Relaxed surfaces of Hf5C4O (C2/m)

Miller indices refer to the conventional cell with roughly a = 10.9 Å, b = 3.3 Å, c = 8.0 Å, beta = 119.4°. A slab's termination, or an adsorbate's site, needn't be the most stable one. Unless it was free, the lattice is the bulk crystal's, which may come from another functional.

A (31-2) slab with H added as an adsorbate (16 C, 1 H, 20 Hf and 4 O atoms), relaxed in r2SCAN with the first 20 atoms held:
41
Lattice="7.3088 0 0 0.0031 7.3243 0 0 0 22.0687" pbc="T T F"
C 2.196 0.754 6.287
C 0.738 5.09 6.295
C 5.101 6.593 6.263
Hf 4.386 1.401 6.421
C 6.594 2.22 6.352
Hf 1.398 2.898 6.414
O 3.633 3.66 6.395
Hf 5.9 4.435 6.43
Hf 2.909 5.895 6.42
Hf 7.309 7.318 6.408
O 1.476 2.926 8.514
C 7.308 0.03 8.607
C 4.367 1.494 8.594
Hf 6.503 2.158 8.606
C 5.861 4.373 8.608
C 2.915 5.839 8.588
Hf 2.208 0.671 8.654
Hf 3.723 3.709 8.694
Hf 0.706 5.191 8.664
Hf 5.119 6.59 8.667
Hf 4.341 1.445 10.886
O 6.579 2.213 10.899
Hf 5.851 4.424 10.928
Hf 2.924 5.868 10.909
Hf 0.019 7.307 10.915
C 2.188 0.767 10.967
Hf 1.5 2.959 11.021
C 3.662 3.64 10.98
C 0.732 5.107 10.959
C 5.131 6.618 10.976
Hf 5.149 6.563 13.148
C 0.01 0.032 13.244
Hf 2.14 0.694 13.153
O 4.457 1.486 13.157
C 1.453 2.917 13.235
Hf 3.663 3.74 13.165
Hf 0.736 5.151 13.169
C 5.842 4.396 13.251
C 2.947 5.87 13.298
Hf 6.623 2.23 13.529
H 6.362 2.137 15.358

A (31-2) slab with H added as an adsorbate (16 C, 1 H, 20 Hf and 4 O atoms), relaxed in r2SCAN with the first 20 atoms held:
41
Lattice="7.3088 0 0 0.0031 7.3243 0 0 0 22.0687" pbc="T T F"
C 2.196 0.754 6.287
C 0.738 5.09 6.295
C 5.101 6.593 6.263
Hf 4.386 1.401 6.421
C 6.594 2.22 6.352
Hf 1.398 2.898 6.414
O 3.633 3.66 6.395
Hf 5.9 4.435 6.43
Hf 2.909 5.895 6.42
Hf 7.309 7.318 6.408
O 1.476 2.926 8.514
C 7.308 0.03 8.607
C 4.367 1.494 8.594
Hf 6.503 2.158 8.606
C 5.861 4.373 8.608
C 2.915 5.839 8.588
Hf 2.208 0.671 8.654
Hf 3.723 3.709 8.694
Hf 0.706 5.191 8.664
Hf 5.119 6.59 8.667
Hf 4.316 1.422 10.865
Hf 1.531 2.978 10.942
Hf 5.828 4.47 10.903
Hf 2.917 5.866 10.905
Hf 0.026 7.273 10.897
C 2.17 0.764 10.968
O 6.562 2.212 11.045
C 3.677 3.643 10.974
C 0.731 5.108 10.963
C 5.121 6.621 10.991
Hf 2.109 0.752 13.126
Hf 6.645 2.248 13.139
Hf 3.678 3.675 13.114
Hf 0.695 5.128 13.137
Hf 5.184 6.576 13.14
O 4.41 1.525 13.169
C 1.453 2.925 13.233
C 7.296 0.057 13.28
C 5.854 4.389 13.279
C 2.958 5.901 13.371
H 2.763 5.498 14.407

A (31-2) slab (16 C, 20 Hf and 4 O atoms), relaxed in r2SCAN with the first 20 atoms held:
40
Lattice="7.3088 0 0 0.0031 7.3243 0 0 0 22.0687" pbc="T T F"
C 2.196 0.754 6.287
C 0.738 5.09 6.295
C 5.101 6.593 6.263
Hf 4.386 1.401 6.421
C 6.594 2.22 6.352
Hf 1.398 2.898 6.414
O 3.633 3.66 6.395
Hf 5.9 4.435 6.43
Hf 2.909 5.895 6.42
Hf 7.309 7.318 6.408
O 1.476 2.926 8.514
C 7.308 0.03 8.607
C 4.367 1.494 8.594
Hf 6.503 2.158 8.606
C 5.861 4.373 8.608
C 2.915 5.839 8.588
Hf 2.208 0.671 8.654
Hf 3.723 3.709 8.694
Hf 0.706 5.191 8.664
Hf 5.119 6.59 8.667
Hf 4.313 1.426 10.877
Hf 5.829 4.466 10.916
Hf 2.919 5.871 10.903
Hf 0.025 7.271 10.905
C 2.175 0.765 10.961
Hf 1.532 2.979 10.968
C 3.669 3.642 10.976
C 0.729 5.106 10.961
C 5.124 6.622 10.981
O 6.558 2.21 11.062
Hf 2.136 0.7 13.141
Hf 3.65 3.736 13.149
Hf 5.131 6.565 13.15
O 4.403 1.479 13.173
Hf 6.639 2.239 13.159
C 1.442 2.917 13.217
Hf 0.73 5.144 13.162
C 7.297 0.047 13.277
C 5.84 4.384 13.285
C 2.938 5.869 13.307

A (101) slab (16 C, 20 Hf and 4 O atoms), relaxed in r2SCAN:
40
Lattice="3.2702 0 0 0 16.3458 0 0 0 22.0534" pbc="T T F"
C 1.635 1.599 7.515
O 1.635 14.702 7.54
Hf 0 3.306 7.646
C 1.635 4.927 7.559
Hf 0 6.554 7.638
C 1.635 8.233 7.578
Hf 0 9.801 7.645
C 1.635 11.494 7.56
Hf 0 0.127 7.684
Hf 0 13.002 7.678
C 0 0.001 9.826
Hf 1.635 4.907 9.832
O 0 9.832 9.777
C 0 13.074 9.82
Hf 1.635 1.664 9.909
C 0 3.308 9.859
C 0 6.577 9.864
Hf 1.635 8.098 9.888
Hf 1.635 11.538 9.919
Hf 1.635 14.738 9.937
Hf 0 0.01 12.117
Hf 0 3.21 12.134
Hf 0 13.084 12.144
C 1.635 1.674 12.234
Hf 0 6.65 12.165
C 1.635 8.171 12.189
Hf 0 9.841 12.222
C 1.635 11.441 12.194
C 1.635 14.747 12.228
O 1.635 4.917 12.277
Hf 1.635 1.746 14.375
Hf 1.635 4.947 14.408
Hf 1.635 8.195 14.415
Hf 1.635 11.442 14.407
Hf 1.635 14.621 14.369
O 0 0.046 14.513
C 0 3.254 14.493
C 0 6.516 14.476
C 0 9.822 14.494
C 0 13.149 14.538

A (101) slab with H added as an adsorbate (32 C, 1 H, 40 Hf and 8 O atoms), relaxed in r2SCAN with the first 40 atoms held:
81
Lattice="6.5404 0 0 0 16.3458 0 0 0 22.0534" pbc="T T F"
C 1.635 1.599 6.265
C 4.905 1.599 6.265
C 1.635 4.927 6.309
C 4.905 4.927 6.309
C 1.635 8.233 6.328
C 4.905 8.233 6.328
C 1.635 11.494 6.31
C 4.905 11.494 6.31
O 1.635 14.702 6.29
O 4.905 14.702 6.29
Hf 0 0.127 6.434
Hf 3.27 0.127 6.434
Hf 0 3.306 6.396
Hf 3.27 3.306 6.396
Hf 0 6.554 6.388
Hf 3.27 6.554 6.388
Hf 0 9.801 6.395
Hf 3.27 9.801 6.395
Hf 0 13.002 6.428
Hf 3.27 13.002 6.428
O 0 9.832 8.527
O 3.27 9.832 8.527
C 0 0.001 8.576
C 3.27 0.001 8.576
C 0 3.308 8.609
C 3.27 3.308 8.609
Hf 1.635 4.907 8.582
Hf 4.905 4.907 8.582
C 0 6.577 8.614
C 3.27 6.577 8.614
Hf 1.635 8.098 8.638
Hf 4.905 8.098 8.638
C 0 13.074 8.57
C 3.27 13.074 8.57
Hf 1.635 1.664 8.659
Hf 4.905 1.664 8.659
Hf 1.635 11.538 8.669
Hf 4.905 11.538 8.669
Hf 1.635 14.738 8.687
Hf 4.905 14.738 8.687
Hf 0.003 0.008 10.878
Hf 3.267 0.008 10.878
Hf 0.017 3.205 10.89
Hf 3.253 3.205 10.891
Hf 0.001 6.649 10.92
Hf 3.27 6.649 10.92
C 1.635 8.172 10.943
C 4.905 8.171 10.942
C 1.635 11.444 10.948
C 4.905 11.442 10.945
Hf 0.011 13.09 10.906
Hf 3.259 13.09 10.906
C 4.905 14.738 10.945
C 1.635 1.669 11.014
C 4.905 1.69 10.958
O 1.635 4.911 11.033
O 4.905 4.919 11.031
Hf 0.001 9.846 10.978
Hf 3.269 9.846 10.978
C 1.635 14.756 11.001
O 3.482 0.036 13.081
O 6.331 0.037 13.081
Hf 4.904 1.723 13.098
Hf 4.905 14.65 13.092
Hf 1.634 1.695 13.235
Hf 1.635 4.935 13.17
Hf 4.905 4.939 13.161
C 3.271 6.511 13.226
C 6.539 6.511 13.226
Hf 1.635 8.196 13.17
Hf 4.905 8.198 13.169
C 3.271 9.826 13.247
C 6.54 9.826 13.247
Hf 1.635 11.455 13.168
Hf 4.905 11.454 13.162
Hf 1.635 14.672 13.223
C 0.016 3.241 13.252
C 3.254 3.241 13.253
C 0.015 13.163 13.294
C 3.255 13.163 13.294
H 1.637 0.054 14.603

A (101) slab with H added as an adsorbate (32 C, 1 H, 40 Hf and 8 O atoms), relaxed in r2SCAN with the first 40 atoms held:
81
Lattice="6.5404 0 0 0 16.3458 0 0 0 22.0534" pbc="T T F"
C 1.635 1.599 6.265
C 4.905 1.599 6.265
C 1.635 4.927 6.309
C 4.905 4.927 6.309
C 1.635 8.233 6.328
C 4.905 8.233 6.328
C 1.635 11.494 6.31
C 4.905 11.494 6.31
O 1.635 14.702 6.29
O 4.905 14.702 6.29
Hf 0 0.127 6.434
Hf 3.27 0.127 6.434
Hf 0 3.306 6.396
Hf 3.27 3.306 6.396
Hf 0 6.554 6.388
Hf 3.27 6.554 6.388
Hf 0 9.801 6.395
Hf 3.27 9.801 6.395
Hf 0 13.002 6.428
Hf 3.27 13.002 6.428
O 0 9.832 8.527
O 3.27 9.832 8.527
C 0 0.001 8.576
C 3.27 0.001 8.576
C 0 3.308 8.609
C 3.27 3.308 8.609
Hf 1.635 4.907 8.582
Hf 4.905 4.907 8.582
C 0 6.577 8.614
C 3.27 6.577 8.614
Hf 1.635 8.098 8.638
Hf 4.905 8.098 8.638
C 0 13.074 8.57
C 3.27 13.074 8.57
Hf 1.635 1.664 8.659
Hf 4.905 1.664 8.659
Hf 1.635 11.538 8.669
Hf 4.905 11.538 8.669
Hf 1.635 14.738 8.687
Hf 4.905 14.738 8.687
Hf 0 0.016 10.864
Hf 3.27 0.016 10.864
Hf 0 3.209 10.882
Hf 3.27 3.21 10.883
Hf 0 6.65 10.913
Hf 3.27 6.643 10.903
C 1.632 8.174 10.945
C 4.909 8.174 10.945
C 1.633 11.443 10.946
C 4.907 11.443 10.946
Hf 0 13.087 10.893
Hf 3.27 13.09 10.882
C 1.635 1.673 10.981
C 4.905 1.673 10.981
O 1.636 4.912 11.022
O 4.904 4.912 11.022
Hf 0 9.84 10.975
Hf 3.27 9.831 10.956
C 1.634 14.748 10.974
C 4.907 14.748 10.974
Hf 1.636 1.745 13.123
Hf 4.905 1.745 13.123
Hf 1.668 8.152 13.144
Hf 4.872 8.152 13.144
Hf 1.673 11.478 13.127
Hf 4.868 11.478 13.127
Hf 1.632 14.637 13.112
Hf 4.908 14.637 13.112
C 0 3.249 13.244
C 3.27 3.25 13.244
Hf 1.633 4.934 13.153
Hf 4.907 4.934 13.153
C 0 6.505 13.226
C 3.27 6.509 13.238
C 3.27 9.824 13.245
O 0 0.041 13.26
O 3.27 0.041 13.263
C 0 9.816 13.289
C 0 13.158 13.286
C 3.27 13.151 13.278
H 0 10.041 14.384
